Relaxed crystal structures

Pt3Al4 (P4/mmm), relaxed in r2SCAN:
{"group": "P4/mmm", "cell": {"a": 4.231, "c": 6.096}, "sites": [["Pt", "1a", 0, 0, 0], ["Al", "4i", 0, 0.5, 0.2634], ["Pt", "1c", 0.5, 0.5, 0], ["Pt", "1b", 0, 0, 0.5]]}

Pt3In4 (P4/mmm), relaxed in r2SCAN:
{"group": "P4/mmm", "cell": {"a": 4.586, "c": 6.499}, "sites": [["Pt", "1a", 0, 0, 0], ["In", "4i", 0, 0.5, 0.2576], ["Pt", "1c", 0.5, 0.5, 0], ["Pt", "1b", 0, 0, 0.5]]}

Mg4Pt3 (P4/mmm), relaxed in r2SCAN:
{"group": "P4/mmm", "cell": {"a": 4.475, "c": 6.08}, "sites": [["Pt", "1a", 0, 0, 0], ["Mg", "4i", 0, 0.5, 0.2547], ["Pt", "1c", 0.5, 0.5, 0], ["Pt", "1b", 0, 0, 0.5]]}

Ca4Pt3 (P4/mmm), relaxed in r2SCAN:
{"group": "P4/mmm", "cell": {"a": 4.905, "c": 6.964}, "sites": [["Pt", "1a", 0, 0, 0], ["Ca", "4i", 0, 0.5, 0.2456], ["Pt", "1c", 0.5, 0.5, 0], ["Pt", "1b", 0, 0, 0.5]]}

Sr4Pt3 (P4/mmm), relaxed in r2SCAN:
{"group": "P4/mmm", "cell": {"a": 5.185, "c": 7.384}, "sites": [["Pt", "1a", 0, 0, 0], ["Sr", "4i", 0, 0.5, 0.2438], ["Pt", "1c", 0.5, 0.5, 0], ["Pt", "1b", 0, 0, 0.5]]}

Ca4Pt3 (P4/mmm), relaxed in PBEsol:
{"group": "P4/mmm", "cell": {"a": 4.858, "c": 6.902}, "sites": [["Pt", "1a", 0, 0, 0], ["Ca", "4i", 0, 0.5, 0.2463], ["Pt", "1c", 0.5, 0.5, 0], ["Pt", "1b", 0, 0, 0.5]]}

Na4Pt3 (P4/mmm), relaxed in PBEsol:
{"group": "P4/mmm", "cell": {"a": 4.871, "c": 5.832}, "sites": [["Pt", "1a", 0, 0, 0], ["Na", "4i", 0, 0.5, 0.2575], ["Pt", "1c", 0.5, 0.5, 0], ["Pt", "1b", 0, 0, 0.5]]}

Na4Pt3 (P4/mmm), relaxed in r2SCAN:
{"group": "P4/mmm", "cell": {"a": 4.842, "c": 5.946}, "sites": [["Pt", "1a", 0, 0, 0], ["Na", "4i", 0, 0.5, 0.2567], ["Pt", "1c", 0.5, 0.5, 0], ["Pt", "1b", 0, 0, 0.5]]}

Y4Pt3 (P4/mmm), relaxed in r2SCAN:
{"group": "P4/mmm", "cell": {"a": 4.89, "c": 6.945}, "sites": [["Pt", "1a", 0, 0, 0], ["Y", "4i", 0, 0.5, 0.2494], ["Pt", "1c", 0.5, 0.5, 0], ["Pt", "1b", 0, 0, 0.5]]}

Sc4Pt3 (P4/mmm), relaxed in r2SCAN:
{"group": "P4/mmm", "cell": {"a": 4.607, "c": 6.497}, "sites": [["Pt", "1a", 0, 0, 0], ["Sc", "4i", 0, 0.5, 0.2537], ["Pt", "1c", 0.5, 0.5, 0], ["Pt", "1b", 0, 0, 0.5]]}

Ti4Pt3 (P4/mmm), relaxed in PBEsol:
{"group": "P4/mmm", "cell": {"a": 4.092, "c": 6.888}, "sites": [["Pt", "1a", 0, 0, 0], ["Ti", "4i", 0, 0.5, 0.2666], ["Pt", "1c", 0.5, 0.5, 0], ["Pt", "1b", 0, 0, 0.5]]}

Lu4Pt3 (P4/mmm), relaxed in r2SCAN:
{"group": "P4/mmm", "cell": {"a": 4.782, "c": 6.78}, "sites": [["Pt", "1a", 0, 0, 0], ["Lu", "4i", 0, 0.5, 0.2497], ["Pt", "1c", 0.5, 0.5, 0], ["Pt", "1b", 0, 0, 0.5]]}

Sc4Pt3 (P4/mmm), relaxed in PBEsol:
{"group": "P4/mmm", "cell": {"a": 4.578, "c": 6.426}, "sites": [["Pt", "1a", 0, 0, 0], ["Sc", "4i", 0, 0.5, 0.2544], ["Pt", "1c", 0.5, 0.5, 0], ["Pt", "1b", 0, 0, 0.5]]}
